Relaxed surfaces of Ti2MoC2N (R-3m)

Miller indices refer to the conventional cell with roughly a = 3.0 Å, c = 45.7 Å. A slab's termination, or an adsorbate's site, needn't be the most stable one. Unless it was free, the lattice is the bulk crystal's, which may come from another functional.

A (10-14) slab (20 C, 10 Mo, 10 N and 20 Ti atoms), relaxed in r2SCAN:
60
Lattice="3.0061 0 0 0 15.5543 0 0 0 29.3829" pbc="T T F"
Mo 0 1.076 7.572
C 1.503 2.514 7.907
C 1.503 15.464 8.482
Ti 0 3.84 8.611
N 1.503 5.268 9.097
Ti 0 14.47 9.651
Ti 0 6.594 9.789
Mo 1.503 1.572 9.938
N 1.503 7.99 10.169
C 0 3.023 10.475
C 1.503 13.36 10.658
Ti 0 9.367 10.84
C 0 0.46 11.036
Ti 1.503 4.422 11.109
C 1.503 10.785 11.199
N 0 5.804 11.63
Mo 0 12.242 11.756
Ti 1.503 7.193 12.175
Ti 1.503 14.952 12.164
Mo 0 2.118 12.473
N 0 8.616 12.718
C 1.503 3.567 13.038
C 0 13.928 13.242
Ti 1.503 10.032 13.272
C 1.503 1.045 13.591
Ti 0 5.022 13.583
C 0 11.406 13.806
N 1.503 6.38 14.163
Mo 1.503 12.846 14.356
Ti 0 0 14.691
Ti 0 7.777 14.691
Mo 1.503 2.709 15.027
N 1.503 9.174 15.22
C 0 4.148 15.577
Ti 0 10.532 15.8
C 1.503 14.509 15.792
C 0 1.627 16.141
Ti 1.503 5.523 16.111
C 1.503 11.987 16.344
N 0 6.939 16.665
Mo 0 13.436 16.91
Ti 1.503 0.602 17.219
Ti 1.503 8.361 17.208
Mo 0 3.312 17.627
N 0 9.75 17.753
C 1.503 4.769 18.183
Ti 1.503 11.133 18.274
C 0 15.094 18.347
Ti 0 6.188 18.543
C 1.503 2.195 18.725
C 0 12.532 18.908
N 1.503 7.565 19.214
Mo 1.503 13.982 19.445
Ti 0 8.961 19.594
Ti 0 1.085 19.732
N 1.503 10.286 20.285
Ti 0 11.715 20.772
C 1.503 0.09 20.901
C 1.503 13.041 21.476
Mo 0 14.479 21.811

A (10-17) slab (20 C, 10 Mo, 10 N and 20 Ti atoms), relaxed in r2SCAN with the first 25 atoms held:
60
Lattice="3.0061 0 0 -1.5031 16.3337 0 0 0 28.2108" pbc="T T F"
Ti 0 4.758 11.553
N 1.503 6.21 11.906
C 1.503 0.852 12.183
Ti 0 7.683 12.251
C 1.503 14.513 12.319
N 1.503 9.156 12.596
Ti 0 10.607 12.949
Mo 1.503 2.711 13.308
C 1.503 12.098 13.287
Ti 0 0 13.46
C 0 4.236 13.632
Mo 0 13.623 13.611
Ti 1.503 5.727 13.97
N 0 7.178 14.323
C 0 1.82 14.6
Ti 1.503 8.651 14.668
C 0 15.482 14.736
N 0 10.124 15.013
Ti 1.503 11.575 15.366
Mo 0 3.679 15.725
C 0 13.066 15.704
Ti 1.503 0.968 15.876
C 1.503 5.204 16.049
Mo 1.503 14.591 16.027
Ti 0 6.695 16.386
C 0 15.533 7.521
Mo 1.503 0.733 8.595
Ti 1.503 14.528 8.646
C 0 2.346 8.696
Ti 1.503 3.712 9.181
N 0 5.296 9.494
C 0 13.539 9.836
C 1.503 16.223 9.837
Ti 1.503 6.702 9.958
N 0 8.151 10.153
Ti 1.503 9.62 10.622
C 0 11.085 10.785
Mo 0 1.767 10.934
Mo 1.503 12.613 11.114
Ti 0 15.346 11.071
C 1.503 3.283 11.194
N 1.503 8.145 16.733
C 1.503 2.81 17.097
Ti 0 9.604 17.076
C 0 0.133 17.18
N 1.503 11.07 17.424
Ti 0 12.53 17.733
Mo 1.503 4.818 18.018
C 1.503 14.009 18.131
Ti 0 1.877 18.34
Mo 0 15.533 18.435
C 0 6.129 18.559
Ti 1.503 7.671 18.702
N 0 9.13 19.189
Ti 1.503 10.555 19.361
C 1.503 1.056 19.612
N 0 11.984 19.835
Ti 1.503 13.482 20.099
C 0 14.901 20.595
Mo 0 0.034 20.699

A (1 0 -1 10) slab (20 C, 10 Mo, 10 N and 20 Ti atoms), relaxed in r2SCAN:
60
Lattice="3.0061 0 0 0 17.4699 0 0 0 26.5016" pbc="T T F"
C 0 14.605 7.431
C 1.503 0.4 8.233
Mo 0 16.265 8.324
Ti 0 1.805 8.535
N 1.503 3.409 8.636
Ti 1.503 13.737 8.598
Ti 0 4.862 8.881
N 1.503 6.307 8.856
C 1.503 9.384 9.037
Ti 0 7.829 9.116
Mo 0 10.765 9.378
C 1.503 15.57 9.645
C 0 12.892 9.966
Mo 1.503 0.119 10.526
C 0 1.648 10.591
Ti 1.503 3.135 10.772
N 0 4.644 10.877
Ti 1.503 6.162 11.002
Ti 0 14.862 10.964
N 0 7.646 11.138
Ti 1.503 9.118 11.26
C 0 10.659 11.377
Mo 1.503 12.241 11.448
C 0 16.849 11.899
C 1.503 14.205 12.342
Mo 0 1.378 12.76
C 1.503 2.926 12.888
Ti 0 4.458 13.025
N 1.503 5.933 13.13
Ti 0 7.442 13.251
Ti 1.503 16.177 13.251
N 1.503 8.951 13.371
Ti 0 10.426 13.477
C 1.503 11.958 13.613
Mo 0 13.505 13.742
C 1.503 0.679 14.16
C 0 15.504 14.603
Mo 1.503 2.642 15.053
C 0 4.224 15.124
Ti 1.503 5.765 15.241
N 0 7.237 15.364
Ti 0 0.022 15.537
Ti 1.503 8.721 15.5
N 0 10.24 15.625
Ti 1.503 11.748 15.73
C 0 13.235 15.91
Mo 1.503 14.764 15.976
C 0 1.992 16.536
C 1.503 16.783 16.857
Mo 0 4.119 17.123
Ti 0 7.054 17.385
C 1.503 5.5 17.465
N 1.503 8.577 17.645
Ti 0 10.022 17.621
Ti 1.503 1.146 17.904
N 1.503 11.474 17.866
Ti 0 13.078 17.967
Mo 0 16.089 18.178
C 1.503 14.483 18.269
C 0 0.279 19.071

A (1 0 -1 13) slab (20 C, 10 Mo, 10 N and 20 Ti atoms), relaxed in r2SCAN with the first 22 atoms held:
60
Lattice="3.0061 0 0 -1.5031 18.8986 0 0 0 24.5064" pbc="T T F"
Ti 0 14.236 10.89
C 0 16.288 11.527
Mo 1.503 11.654 11.73
C 0 10.097 11.807
Ti 1.503 5.564 11.935
N 0 7.076 11.891
Ti 1.503 8.57 11.862
Ti 1.503 2.559 12.008
N 0 4.052 11.978
C 0 1.031 12.063
Mo 0 18.373 12.139
C 1.503 13.739 12.342
Ti 1.503 15.79 12.979
C 1.503 17.842 13.616
Mo 0 13.208 13.819
C 1.503 11.651 13.896
Ti 0 7.118 14.023
N 1.503 8.63 13.98
Ti 0 10.124 13.95
Ti 0 4.113 14.096
N 1.503 5.606 14.067
C 1.503 2.585 14.151
C 0 13.492 7.363
C 0 7.039 7.556
N 0 3.935 7.691
N 0 0.997 7.801
Ti 1.503 5.472 7.79
Mo 1.503 8.454 7.787
C 1.503 16.824 7.776
Ti 1.503 2.486 7.874
Ti 0 18.262 7.894
C 1.503 10.508 8.14
Mo 0 15.204 8.084
Ti 1.503 12.604 8.604
C 1.503 14.756 9.494
Mo 0 10.119 9.644
Ti 0 4.029 9.839
N 1.503 5.51 9.817
Ti 0 7.018 9.779
C 1.503 8.517 9.777
Ti 0 0.98 9.928
N 1.503 2.505 9.875
C 0 18.39 9.96
Mo 1.503 16.871 10.087
C 0 12.175 10.204
Mo 0 1.005 14.248
C 0 15.273 14.419
Ti 0 17.284 15.061
C 1.503 0.496 15.801
Mo 1.503 14.808 15.845
Ti 1.503 11.748 15.95
Ti 1.503 8.645 15.999
Ti 1.503 5.665 16.088
N 0 10.159 16.08
C 0 13.244 16.078
Mo 1.503 2.723 16.164
N 0 7.219 16.181
C 0 4.137 16.343
C 1.503 16.808 16.515
Ti 1.503 18.729 16.982

A (1 0 -1 13) slab (40 C, 20 Mo, 20 N and 40 Ti atoms), relaxed in r2SCAN with the first 48 atoms held:
120
Lattice="6.0123 0 0 -1.5031 18.8986 0 0 0 25.7803" pbc="T T F"
Mo 1.503 5.438 10.915
Mo 4.509 5.438 10.915
Ti 1.503 2.353 11.047
Ti 4.509 2.353 11.047
C 0 3.881 10.992
C 3.006 3.881 10.992
N 0 0.86 11.077
N 3.006 0.86 11.077
Ti 0 18.246 11.12
Ti 3.006 18.246 11.12
C 1.503 13.713 11.248
C 4.509 13.713 11.248
Ti 0 15.241 11.193
Ti 3.006 15.241 11.193
N 1.503 16.734 11.163
N 4.509 16.734 11.163
Mo 0 12.156 11.325
Mo 3.006 12.156 11.325
C 1.503 7.523 11.527
C 4.509 7.523 11.527
Ti 1.503 9.574 12.164
Ti 4.509 9.574 12.164
C 1.503 11.626 12.801
C 4.509 11.626 12.801
Mo 0 6.992 13.004
Mo 3.006 6.992 13.004
Ti 0 3.907 13.136
Ti 3.006 3.907 13.136
C 1.503 5.435 13.081
C 4.509 5.435 13.081
Ti 0 0.902 13.209
Ti 3.006 0.902 13.209
N 1.503 2.414 13.165
N 4.509 2.414 13.165
C 0 15.267 13.336
C 3.006 15.267 13.336
Ti 1.503 16.795 13.282
Ti 4.509 16.795 13.282
N 0 18.288 13.252
N 3.006 18.288 13.252
Mo 1.503 13.71 13.413
Mo 4.509 13.71 13.413
C 0 9.077 13.616
C 3.006 9.077 13.616
Ti 0 11.128 14.253
Ti 3.006 11.128 14.253
C 0 13.18 14.89
C 3.006 13.18 14.89
C 1.504 4.317 7.634
Ti 1.504 6.309 8.158
C 4.509 8.837 8.642
C 4.509 2.334 8.749
C 1.503 8.555 8.665
C 1.503 2.216 8.899
Mo 0.012 3.802 8.906
Mo 2.993 3.802 8.905
Ti -0.005 0.806 9.048
Ti 3.011 0.807 9.048
N 0 18.142 8.977
N 3.007 18.143 8.964
C 0.017 12.134 9.057
C 2.989 12.134 9.056
N -0.001 15.211 9.071
N 3.009 15.213 9.074
Ti 1.501 13.594 9.188
Ti 4.509 13.595 9.185
Ti 1.504 16.709 9.151
Ti 4.507 16.708 9.15
Mo 1.505 10.503 9.313
Mo 4.508 10.548 9.346
C -0.011 5.941 9.402
C 3.018 5.942 9.402
Ti -0.03 8.013 9.975
Ti 3.036 8.012 9.978
C 0.018 10.073 10.743
C 2.989 10.071 10.742
Mo 1.513 8.558 15.098
Mo 4.5 8.557 15.099
Ti 1.505 5.481 15.183
Ti 4.507 5.482 15.187
C 0 7.004 15.202
C 3.006 7.006 15.208
N 0 0.949 15.328
N 3.006 0.949 15.328
Ti 1.504 2.442 15.309
Ti 4.509 2.446 15.3
N -0.001 3.972 15.268
N 3.007 3.973 15.27
C 1.497 16.814 15.41
C 4.516 16.815 15.41
Ti 0 18.354 15.351
Ti 3.006 18.354 15.361
Mo 3.007 15.266 15.492
Mo 0 15.215 15.558
C 1.506 10.644 15.693
C 4.506 10.643 15.693
Ti 1.519 12.72 16.311
Ti 4.493 12.719 16.31
Mo 0.001 9.994 17.044
Mo 3.006 10.18 17.091
C 1.499 14.744 17.078
C 4.514 14.744 17.078
Ti 0 7.041 17.232
Ti 3.006 7.075 17.243
Ti 0 3.977 17.267
Ti 3.005 3.981 17.269
Ti 0.004 0.999 17.353
Ti 3.002 0.999 17.354
N 1.498 5.495 17.351
N 4.515 5.495 17.352
C 1.516 8.57 17.353
C 4.496 8.569 17.351
Mo 1.522 16.948 17.402
Mo 4.49 16.948 17.402
N 4.509 2.548 17.455
N 1.504 2.553 17.46
C 0 18.34 17.613
C 3.006 18.363 17.589
C 3.006 12.189 17.768
Ti 3.006 14.174 18.234
